Relaxed structures from a DFT study of interstitial H near the interface of amorphous HfO2 on amorphous InGa3Zn2O8

They can include metastable forms and reference structures, such as a clean host or a free molecule. Learned potentials proposed many of the starting structures, and made any amorphous part.

A periodic cell (Ga30HHf40In10O160Zn20, charge -1), relaxed in r2SCAN:
261
Lattice="11 0 0 0 11 0 0 0 25.96" pbc="T T T"
O 6.301 8.366 0.024
Ga 0.863 4.84 0.217
O 0.633 1.325 0.355
Ga 1.824 9.327 0.55
O 4.314 10.982 0.64
O 4.513 5.726 0.73
O 0.612 7.965 0.756
O 3.471 8.443 0.928
Zn 4.77 1.888 0.968
O 10.262 5.806 0.954
In 9.726 2.421 1.079
O 7.692 9.929 1.342
Zn 7.278 0.845 1.726
O 1.828 5.504 1.71
O 7.188 5.878 1.69
Zn 7.129 7.955 1.82
In 9.775 9.802 1.866
O 0.996 10.345 1.894
Ga 1.397 1.29 2.109
O 3.153 2.028 2.148
O 6.193 2.619 2.136
Zn 5.711 4.59 2.097
Ga 4.528 9.76 2.072
Ga 0.471 6.77 2.279
O 0.57 3.026 2.356
O 9.135 7.766 2.364
O 9.317 0.848 2.463
O 8.846 3.681 2.517
Ga 8.892 5.557 2.523
In 3.444 6.778 2.53
Zn 2.651 3.841 2.683
O 5.232 8.067 2.893
O 5.785 0.045 2.985
O 1.657 7.878 3.161
O 4.24 4.902 3.382
O 3.316 10.196 3.374
Zn 7.526 2.861 3.638
O 10.587 5.737 3.565
Zn 4.058 1.01 3.667
Ga 1.489 9.689 3.702
Ga 0.204 4.028 3.904
O 1.168 0.768 4.02
O 10.338 9.648 4.001
O 8.127 6.016 4.224
In 10.083 0.788 4.492
Ga 6.791 10.641 4.454
O 1.936 4.161 4.565
In 9.207 7.838 4.58
O 7.223 8.881 4.596
Ga 5.611 7.897 4.715
O 8.023 0.986 4.937
O 3.324 6.83 4.887
O 10.23 2.928 5.013
O 6.559 3.571 5.081
Ga 3.464 5.017 5.19
O 3.723 1.842 5.304
Ga 7.222 5.191 5.566
O 1.801 9.521 5.576
O 5.819 6.378 5.684
O 5.933 0.143 5.998
In 1.941 1.069 6.013
Ga 2.745 8.049 6.086
Zn 5.067 2.862 6.171
O 10.537 7.625 6.22
O 4.597 8.672 6.277
H 8.242 7.329 6.414
O 10.788 0.274 6.529
Zn 0.131 9.341 6.627
Ga 7.482 1.056 6.79
Ga 10.481 3.262 6.799
O 4.073 4.476 6.864
Ga 4.761 10.335 7.121
O 10.654 5.02 7.216
O 8.023 5.057 7.242
O 1.085 2.503 7.304
Ga 9.356 6.498 7.28
Zn 5.547 7.176 7.393
O 3.082 10.994 7.493
O 9.108 2.215 7.576
O 6.314 2.271 7.567
O 2.089 7.506 7.724
O 8.308 10.674 7.806
Ga 9.944 0.525 8.236
Zn 0.981 5.927 8.16
O 7.098 7.67 8.387
In 7.699 3.56 8.651
O 0.389 9.866 8.661
O 5.731 10.43 8.664
Ga 4.223 4.628 8.808
O 4.495 6.574 8.913
Ga 7.368 9.409 8.918
Zn 1.766 2.615 9.02
Ga 2.22 10.31 8.973
O 10.184 6.872 9.056
Zn 5.455 1.485 9.188
O 3.77 2.841 9.174
Ga 2.84 7.366 9.482
O 6.037 4.59 9.638
O 2.3 5.468 9.589
O 3.463 9.144 9.677
Ga 10.687 8.639 9.916
O 1.968 0.758 10.033
O 9.913 0.986 10.06
O 7.184 2.002 10.063
O 8.954 9.287 10.126
In 6.338 6.677 10.168
O 8.871 4.144 10.411
Ga 9.553 5.872 10.557
O 1.271 7.853 10.584
O 6.437 8.926 10.62
O 1.103 3.136 10.745
Ga 4.851 9.913 10.762
O 4.865 0.738 10.871
Ga 8.315 0.933 11.036
Zn 0.482 0.454 11.182
In 3.315 2.023 11.231
O 8.182 6.853 11.183
Ga 1.795 4.815 11.375
Zn 7.136 3.485 11.473
O 3.514 4.075 11.658
O 10.946 5.358 11.653
Ga 8.005 8.782 11.725
O 5.08 6.73 11.847
O 0.087 9.649 11.912
In 10.215 3.177 11.981
O 7.838 10.669 12.278
O 8.274 2.145 12.5
Ga 4.707 5.112 12.499
Ga 1.094 8.098 12.496
O 4.466 9.389 12.463
O 10.93 1.347 12.842
O 2.084 6.393 12.813
O 6.199 4.147 12.944
O 2.779 0.983 12.956
Zn 5.681 8.082 13.203
O 1.29 3.784 13.3
O 10.559 7.444 13.416
O 7.581 8.224 13.408
Zn 10.32 10.44 13.486
Zn 3.406 10.268 13.678
O 9.71 4.214 13.801
Hf 0.23 5.565 13.842
Hf 7.417 0.838 14.098
Hf 1.517 2.011 14.085
O 2.068 8.661 14.097
O 4.279 5.283 14.353
Zn 8.897 7.447 14.562
O 5.717 2.055 14.691
Hf 3.152 6.962 14.702
O 8.898 10.689 14.794
Hf 5.726 4.052 15.009
O 4.898 7.971 14.988
O 0.508 10.824 15.077
O 8.461 2.158 15.341
O 6.104 10.645 15.279
O 1.637 5.698 15.35
O 3.002 2.476 15.497
O 7.321 5.087 15.563
O 10.057 5.978 15.608
O 3.289 10.609 15.575
O 0.371 2.237 15.754
Hf 9.13 4.111 15.792
Hf 9.932 0.87 16.127
Hf 4.591 1.032 16.107
O 7.92 7.886 16.187
Hf 1.541 9.486 16.162
Hf 6.147 8.89 16.433
O 2.671 7.683 16.611
O 10.97 8.132 16.712
O 5.401 3.947 17.001
O 10.946 4.147 17.058
Hf 0.677 6.232 17.072
Hf 1.813 3.012 17.15
O 10.121 10.403 17.523
O 5.931 1.217 17.616
O 5.453 7.201 17.551
O 8.424 4.294 17.699
Hf 6.838 5.657 17.781
Hf 9.121 8.516 17.753
O 9.494 1.848 17.904
O 3.483 1.901 17.895
O 7.487 9.732 17.906
O 2.147 10.094 17.915
O 2.175 4.85 18.009
O 4.941 9.716 17.96
Hf 3.664 8.1 18.437
O 1.027 1.787 18.55
O 8.222 6.865 18.687
Hf 5.272 2.865 18.788
Hf 10.033 3.665 18.892
O 10.738 5.787 18.902
O 1.637 7.532 18.993
Hf 6.391 10.951 19.23
Hf 10.055 0.431 19.273
Hf 2.659 0.515 19.319
O 6.042 4.804 19.389
O 10.122 8.458 19.555
O 3.817 6.479 19.686
O 6.907 2.113 19.791
Hf 1.766 5.64 19.92
O 4.615 0.939 19.995
O 3.238 9.429 20.11
O 8.346 10.821 20.142
O 8.824 4.538 20.241
O 0.765 10.806 20.19
O 0.71 3.914 20.309
O 4.186 3.449 20.427
Hf 9.454 6.508 20.439
O 9.832 2.105 20.478
Hf 0.961 8.785 20.526
O 6.134 9.755 20.955
O 2.349 1.633 21.131
Hf 4.735 5.328 21.169
Hf 7.628 3.246 21.29
O 0.401 6.801 21.269
O 8.05 7.694 21.318
Hf 0.542 2.315 21.535
O 2.645 5.583 21.744
Hf 8.099 9.632 21.826
Hf 4.359 9.04 21.871
O 10.263 9.492 21.936
Hf 4.203 2.013 21.995
O 6.636 4.892 21.963
O 5.3 7.178 22.014
O 2.275 8.435 22.166
O 9.136 5.699 22.442
O 6.225 2.13 22.493
O 4.202 10.961 22.514
O 4.238 3.973 22.897
Hf 7.242 6.662 22.938
O 8.695 2.817 22.958
O 0.461 3.494 23.125
Hf 1.624 6.75 23.083
O 0.426 0.936 23.229
O 7.238 8.681 23.518
O 8.671 10.762 23.51
Hf 10.662 10.151 23.754
Hf 9.632 4.405 23.902
O 0.288 8.187 23.941
O 3.162 1.714 24.019
O 4.297 8.914 24.02
Hf 7.103 2.173 24.397
O 3.111 6.361 24.398
O 0.316 5.781 24.523
O 5.802 5.952 24.459
Hf 3.917 10.853 24.551
O 6.072 0.286 24.658
Hf 1.263 2.195 24.655
O 8.507 6.483 24.71
Hf 4.141 4.477 24.787
O 1.928 10.258 24.944
O 8.025 3.887 25.095
Hf 7.496 9.949 25.173
O 5.42 2.985 25.376
Hf 10.191 7.35 25.401
Hf 4.643 7.441 25.377
O 10.669 3.49 25.523
O 2.328 3.828 25.479
O 9.606 9.394 25.528
Zn 7.19 5.455 25.808
O 8.188 1.233 25.888

A periodic cell (Ga30HHf40In10O160Zn20, charge -1), relaxed in r2SCAN:
261
Lattice="11 0 0 0 11 0 0 0 25.96" pbc="T T T"
O 6.283 8.35 0.002
Ga 0.836 4.835 0.186
O 0.596 1.316 0.379
Ga 1.786 9.326 0.557
O 4.487 5.731 0.717
O 4.278 10.972 0.658
O 0.56 7.975 0.774
O 3.439 8.447 0.91
Zn 4.733 1.878 0.985
O 10.229 5.81 0.954
In 9.695 2.43 1.1
O 7.627 9.969 1.321
Zn 7.229 0.851 1.723
O 1.799 5.474 1.678
O 7.14 5.841 1.699
Zn 7.036 7.955 1.813
In 9.716 9.822 1.841
O 0.961 10.324 1.925
Ga 1.355 1.264 2.135
O 6.2 2.588 2.126
Zn 5.705 4.545 2.139
Ga 4.473 9.76 2.106
O 3.11 2.005 2.164
Ga 0.478 6.744 2.265
O 9.007 7.787 2.305
O 0.543 3.008 2.388
O 9.279 0.862 2.49
Ga 8.857 5.595 2.521
In 3.447 6.748 2.464
O 8.857 3.707 2.57
Zn 2.59 3.818 2.693
O 5.196 8.067 2.883
O 5.714 0.051 3.025
O 1.683 7.826 3.141
O 4.194 4.882 3.359
O 3.264 10.17 3.436
O 10.549 5.781 3.564
Zn 4.003 0.996 3.706
Zn 7.532 2.823 3.656
Ga 1.446 9.629 3.727
Ga 0.126 4.052 3.89
O 10.241 9.633 3.982
O 1.118 0.731 4.056
O 8.099 6.079 4.234
In 10.031 0.78 4.533
In 9.016 7.944 4.502
Ga 6.695 10.668 4.519
O 1.864 4.255 4.558
O 7.078 8.904 4.651
Ga 5.408 7.897 4.763
O 3.479 6.869 4.884
O 7.969 1.006 4.977
O 6.441 3.652 4.953
O 10.225 2.95 5.052
Ga 3.433 5.022 5.166
O 3.647 1.977 5.254
Ga 7.167 5.202 5.521
O 1.53 9.229 5.561
O 5.956 6.531 5.844
O 5.852 0.242 6.048
In 1.863 1.235 6.001
Ga 2.745 8.02 6.125
Zn 5.052 2.882 6.156
O 4.468 8.796 6.24
O 10.77 0.282 6.548
O 9.683 7.874 6.484
Zn 10.985 9.283 6.709
Ga 10.437 3.389 6.824
O 4.051 4.511 6.836
Ga 7.415 1.074 6.854
O 8.137 4.995 7.081
Ga 4.695 10.396 7.185
O 1.034 2.599 7.341
O 10.675 5.131 7.304
O 2.931 10.982 7.33
O 6.341 2.41 7.53
Zn 5.857 7.439 7.503
H 6.517 9.016 7.501
O 9.123 2.285 7.603
Ga 9.244 6.466 7.618
O 2.092 7.442 7.743
O 8.296 10.756 7.885
Ga 9.941 0.619 8.228
Zn 1.028 5.882 8.345
O 7.689 7.209 8.5
In 7.726 3.63 8.639
O 0.415 9.819 8.665
Ga 4.249 4.713 8.757
Ga 7.607 9.171 8.763
O 5.478 10.781 8.768
O 4.651 6.693 8.857
Ga 2.212 10.34 8.894
Zn 1.814 2.639 9.024
Zn 5.424 1.683 9.249
O 3.789 2.915 9.171
O 10.362 6.849 9.237
Ga 2.968 7.43 9.462
O 6.037 4.595 9.608
O 2.483 5.498 9.638
O 3.506 9.22 9.57
O 2.018 0.779 9.992
O 7.237 2.073 10.026
Ga 10.813 8.651 10.014
O 9.96 0.998 10.06
O 9.042 9.238 10.098
In 6.413 6.601 10.227
O 8.899 4.192 10.425
O 6.5 8.877 10.351
O 1.437 7.86 10.635
Ga 4.974 10.075 10.579
Ga 9.595 5.901 10.683
O 1.157 3.167 10.754
Ga 8.325 0.945 10.973
O 5.012 0.892 11.07
Zn 0.546 0.45 11.163
In 3.339 2.016 11.271
O 8.207 6.847 11.317
Ga 1.875 4.822 11.415
Zn 7.183 3.462 11.491
Ga 7.991 8.807 11.649
O 0.017 5.344 11.703
O 3.548 4.036 11.759
O 5.096 6.713 11.851
O 0.132 9.617 11.876
In 10.262 3.167 11.989
O 7.783 10.671 12.169
O 4.593 9.444 12.289
O 8.311 2.117 12.481
Ga 4.757 5.098 12.531
Ga 1.175 8.065 12.51
O 10.93 1.312 12.809
O 2.715 0.897 12.921
O 2.141 6.334 12.854
O 6.274 4.167 12.956
Zn 5.696 8.125 13.147
O 1.276 3.716 13.35
O 10.626 7.429 13.431
O 7.592 8.317 13.373
Zn 10.339 10.424 13.439
Zn 3.516 10.231 13.572
O 9.707 4.215 13.799
Hf 0.266 5.527 13.873
Hf 7.401 0.822 14.034
Hf 1.503 1.923 14.103
O 2.154 8.642 14.059
O 4.337 5.256 14.389
Zn 8.92 7.483 14.491
O 5.701 2.034 14.665
Hf 3.198 6.924 14.713
O 8.905 10.697 14.713
O 4.93 7.97 14.936
Hf 5.789 4.026 15.013
O 0.52 10.825 15.05
O 8.424 2.149 15.32
O 6.123 10.633 15.262
O 1.675 5.671 15.38
O 2.977 2.413 15.497
O 3.331 10.575 15.493
O 7.357 5.084 15.586
O 10.085 5.963 15.617
O 0.32 2.234 15.749
Hf 9.16 4.087 15.796
Hf 9.9 0.856 16.099
Hf 4.592 1.01 16.084
O 7.958 7.911 16.128
Hf 1.591 9.486 16.113
Hf 6.166 8.873 16.402
O 2.708 7.685 16.6
O 0.006 8.138 16.693
O 5.422 3.921 16.997
Hf 1.804 3.005 17.141
O 10.956 4.139 17.069
Hf 0.685 6.233 17.075
O 5.472 7.174 17.517
O 10.086 10.395 17.497
O 5.921 1.194 17.606
O 8.437 4.27 17.705
Hf 9.132 8.5 17.722
Hf 6.845 5.621 17.782
O 9.485 1.837 17.886
O 3.478 1.9 17.89
O 4.945 9.689 17.94
O 7.483 9.697 17.897
O 2.153 10.136 17.858
O 2.182 4.83 18.019
Hf 3.685 8.073 18.425
O 1.016 1.8 18.549
O 8.228 6.849 18.66
Hf 5.261 2.842 18.786
Hf 10.038 3.648 18.893
O 10.742 5.776 18.902
O 1.644 7.52 18.976
Hf 6.38 10.926 19.21
Hf 10.04 0.418 19.252
Hf 2.647 0.515 19.304
O 6.048 4.773 19.395
O 10.121 8.444 19.536
O 3.826 6.46 19.673
O 6.895 2.091 19.787
Hf 1.761 5.625 19.915
O 4.601 0.924 19.986
O 3.224 9.416 20.086
O 8.334 10.805 20.123
O 8.826 4.525 20.247
O 0.756 10.786 20.155
O 0.703 3.91 20.327
O 4.173 3.437 20.426
Hf 9.445 6.501 20.429
O 9.829 2.085 20.468
Hf 0.955 8.773 20.506
O 6.115 9.744 20.94
O 2.33 1.617 21.129
Hf 4.722 5.316 21.171
Hf 7.602 3.242 21.278
O 0.388 6.797 21.261
O 8.034 7.685 21.303
Hf 0.527 2.305 21.539
O 2.636 5.591 21.741
Hf 8.08 9.623 21.809
Hf 4.34 9.04 21.861
O 10.244 9.487 21.924
Hf 4.184 2.002 21.993
O 6.62 4.888 21.964
O 5.278 7.175 22.008
O 2.254 8.438 22.158
O 9.121 5.705 22.446
O 6.204 2.127 22.491
O 4.187 10.955 22.516
O 8.673 2.814 22.946
O 4.215 3.962 22.897
Hf 7.221 6.662 22.932
O 0.44 3.478 23.137
Hf 1.598 6.755 23.076
O 0.403 0.925 23.23
O 7.202 8.682 23.497
O 8.643 10.752 23.499
Hf 10.63 10.144 23.744
Hf 9.609 4.395 23.891
O 0.264 8.186 23.949
O 3.133 1.7 24.021
O 4.266 8.914 24.011
Hf 7.077 2.181 24.4
O 5.77 5.947 24.447
O 3.077 6.356 24.394
O 0.283 5.781 24.517
Hf 3.892 10.848 24.558
O 6.041 0.291 24.669
Hf 1.234 2.171 24.669
O 8.466 6.501 24.713
Hf 4.114 4.471 24.786
O 1.896 10.267 24.957
O 7.991 3.903 25.076
Hf 7.462 9.947 25.158
O 5.388 2.981 25.389
Hf 10.152 7.348 25.406
Hf 4.614 7.441 25.358
O 10.637 3.483 25.529
O 2.299 3.813 25.465
O 9.57 9.398 25.528
Zn 7.151 5.464 25.807
O 8.18 1.257 25.878

A periodic cell (Ga30HHf40In10O160Zn20, charge -1), relaxed in r2SCAN:
261
Lattice="11 0 0 0 11 0 0 0 25.96" pbc="T T T"
Ga 0.887 4.822 0.2
O 0.646 1.316 0.366
Ga 1.831 9.329 0.548
O 4.357 10.986 0.622
O 4.539 5.701 0.716
O 0.679 7.915 0.704
O 10.287 5.771 0.949
O 3.477 8.449 0.881
Zn 4.785 1.891 0.977
In 9.736 2.419 1.087
O 7.696 9.939 1.3
Zn 7.268 0.835 1.728
O 1.856 5.478 1.698
O 7.226 5.856 1.694
Zn 7.171 7.953 1.739
In 9.779 9.845 1.832
O 0.96 10.325 1.887
Ga 4.544 9.749 2.048
Ga 1.407 1.268 2.123
O 3.156 2.031 2.145
O 6.213 2.63 2.142
Zn 5.715 4.591 2.105
Ga 0.509 6.758 2.238
O 9.201 7.78 2.24
O 0.574 3.009 2.362
O 9.309 0.854 2.493
Ga 8.926 5.543 2.508
In 3.473 6.786 2.512
O 8.887 3.676 2.561
Zn 2.659 3.838 2.687
O 5.313 8.023 2.674
O 5.778 0.057 2.994
O 1.689 7.866 3.125
O 3.25 10.232 3.264
O 4.231 4.933 3.394
O 10.622 5.768 3.564
Zn 4.046 0.991 3.66
Zn 7.543 2.834 3.658
Ga 1.481 9.658 3.728
Ga 0.19 4.026 3.886
O 1.162 0.766 4.046
O 10.395 9.639 3.997
O 8.199 6.065 4.239
In 9.243 7.883 4.438
O 7.396 8.935 4.428
In 10.068 0.79 4.525
Ga 5.684 8.067 4.537
Ga 6.738 10.631 4.497
O 1.922 4.131 4.578
H 4.832 9.315 4.838
O 7.983 1.023 4.95
O 10.226 2.956 5.033
O 6.536 3.651 5.035
O 3.284 6.85 4.958
Ga 3.414 5.052 5.193
O 3.754 1.854 5.29
Ga 7.151 5.279 5.491
O 5.908 6.623 5.618
O 1.697 9.388 5.611
In 1.926 1.201 6.014
O 5.963 0.07 6.105
Zn 5.073 2.911 6.147
Ga 2.759 8.027 6.223
O 9.787 7.872 6.452
O 10.811 0.314 6.553
Zn 0.064 9.302 6.685
Ga 7.467 1.075 6.81
Ga 10.449 3.365 6.807
O 4.127 4.541 6.843
O 4.32 8.615 7.016
O 7.856 5.232 7.229
Ga 4.72 10.354 7.238
O 1.075 2.639 7.299
O 10.461 5.099 7.348
Zn 5.604 7.227 7.4
O 3.046 0.122 7.5
O 6.316 2.327 7.548
O 9.096 2.285 7.582
Ga 9.065 6.632 7.614
O 1.886 7.458 7.774
O 8.334 10.725 7.816
Ga 9.954 0.587 8.237
O 7.375 7.659 8.232
Zn 0.851 5.884 8.308
In 7.7 3.619 8.631
O 0.369 9.869 8.685
O 5.784 10.478 8.748
Ga 4.207 4.659 8.793
O 4.515 6.591 8.937
Ga 7.428 9.422 8.89
Ga 2.196 10.356 8.948
Zn 1.755 2.655 9.024
Zn 5.449 1.568 9.196
O 3.76 2.878 9.162
O 10.147 6.914 9.209
Ga 2.821 7.402 9.437
O 6.037 4.599 9.625
O 2.313 5.469 9.603
O 3.4 9.193 9.722
O 1.929 0.8 10.013
O 7.188 2.047 10.047
Ga 10.702 8.695 10.015
O 9.906 1.013 10.066
In 6.301 6.644 10.202
O 8.936 9.326 10.156
O 8.861 4.163 10.422
O 6.417 8.816 10.514
O 1.282 7.822 10.615
Ga 9.533 5.877 10.675
Ga 4.886 9.941 10.696
O 4.846 0.773 10.85
O 1.108 3.158 10.764
Ga 8.288 0.937 11.011
Zn 0.476 0.461 11.182
In 3.287 2.023 11.234
O 8.125 6.847 11.213
Ga 1.819 4.832 11.391
Zn 7.16 3.483 11.485
O 3.519 4.055 11.688
O 10.953 5.339 11.696
Ga 7.947 8.795 11.708
O 5.066 6.711 11.899
O 0.08 9.627 11.881
In 10.23 3.156 12
O 7.691 10.681 12.216
O 4.595 9.451 12.436
O 8.295 2.123 12.492
Ga 4.713 5.082 12.533
Ga 1.122 8.061 12.5
O 10.928 1.317 12.847
O 2.099 6.34 12.825
O 2.757 0.94 12.936
O 6.22 4.133 12.956
Zn 5.697 8.078 13.213
O 1.278 3.738 13.341
O 10.587 7.426 13.425
O 7.603 8.252 13.409
Zn 10.343 10.41 13.479
Zn 3.452 10.244 13.638
O 9.7 4.204 13.807
Hf 0.243 5.531 13.868
Hf 7.393 0.814 14.073
Hf 1.52 1.958 14.104
O 2.113 8.639 14.057
O 4.294 5.246 14.387
Zn 8.923 7.45 14.554
O 5.703 2.028 14.689
Hf 3.174 6.934 14.705
O 8.896 10.682 14.739
Hf 5.752 4.023 15.024
O 4.913 7.949 14.985
O 0.512 10.801 15.064
O 8.441 2.142 15.334
O 6.114 10.624 15.28
O 1.657 5.683 15.365
O 2.998 2.435 15.505
O 3.299 10.582 15.542
O 7.337 5.072 15.578
O 10.07 5.958 15.619
O 0.358 2.209 15.763
Hf 9.141 4.084 15.803
Hf 9.914 0.851 16.109
Hf 4.593 1.001 16.112
O 7.942 7.884 16.171
Hf 1.566 9.473 16.151
Hf 6.161 8.872 16.432
O 2.693 7.678 16.601
O 10.989 8.121 16.704
O 5.412 3.926 17.008
O 10.961 4.132 17.058
Hf 0.69 6.222 17.081
Hf 1.817 2.994 17.154
O 10.107 10.391 17.507
O 5.941 1.2 17.612
O 5.471 7.183 17.551
O 8.437 4.273 17.707
Hf 9.133 8.498 17.748
Hf 6.853 5.635 17.787
O 9.503 1.838 17.888
O 3.489 1.883 17.899
O 4.939 9.706 17.938
O 7.488 9.703 17.908
O 2.143 10.105 17.896
O 2.191 4.828 18.011
Hf 3.683 8.077 18.433
O 1.028 1.78 18.56
O 8.24 6.845 18.676
Hf 5.281 2.845 18.793
Hf 10.051 3.649 18.894
O 10.754 5.767 18.901
O 1.654 7.512 18.979
Hf 6.41 10.94 19.227
Hf 10.08 0.426 19.256
Hf 2.673 0.501 19.323
O 6.058 4.782 19.394
O 10.141 8.437 19.543
O 3.835 6.463 19.683
O 6.921 2.095 19.788
Hf 1.785 5.622 19.921
O 4.629 0.925 19.992
O 3.249 9.414 20.094
O 8.369 10.81 20.12
O 8.841 4.523 20.242
O 0.781 10.787 20.18
O 0.725 3.903 20.314
O 4.192 3.436 20.425
Hf 9.473 6.49 20.438
O 9.845 2.09 20.473
Hf 0.975 8.768 20.518
O 6.152 9.741 20.94
O 2.361 1.617 21.128
Hf 4.753 5.312 21.173
Hf 7.641 3.231 21.287
O 0.421 6.785 21.262
O 8.062 7.675 21.296
Hf 0.554 2.301 21.536
O 2.662 5.572 21.744
Hf 8.129 9.613 21.801
Hf 4.377 9.028 21.863
O 10.287 9.471 21.918
Hf 4.216 2.002 21.996
O 6.655 4.881 21.96
O 5.315 7.167 22.007
O 2.29 8.424 22.158
O 9.156 5.694 22.44
O 6.238 2.124 22.488
O 4.22 10.948 22.505
O 4.258 3.963 22.892
Hf 7.262 6.652 22.933
O 8.708 2.812 22.956
O 0.478 3.478 23.126
Hf 1.639 6.739 23.082
O 0.444 0.923 23.222
O 7.268 8.675 23.482
O 8.701 10.751 23.487
Hf 10.685 10.134 23.739
Hf 9.648 4.398 23.904
O 0.291 8.168 23.928
O 3.179 1.701 24.009
O 4.312 8.903 24.006
Hf 7.119 2.171 24.396
O 5.82 5.935 24.445
O 3.131 6.35 24.391
O 0.329 5.768 24.519
Hf 3.935 10.842 24.544
O 6.098 0.281 24.632
Hf 1.277 2.171 24.657
O 8.524 6.468 24.708
Hf 4.16 4.467 24.785
O 1.939 10.266 24.939
O 8.045 3.88 25.1
Hf 7.519 9.946 25.137
O 5.437 2.973 25.373
Hf 10.203 7.344 25.408
Hf 4.661 7.435 25.368
O 10.686 3.47 25.519
O 2.345 3.809 25.466
O 9.637 9.395 25.515
Zn 7.196 5.446 25.804
O 8.206 1.24 25.892
O 6.349 8.346 25.902
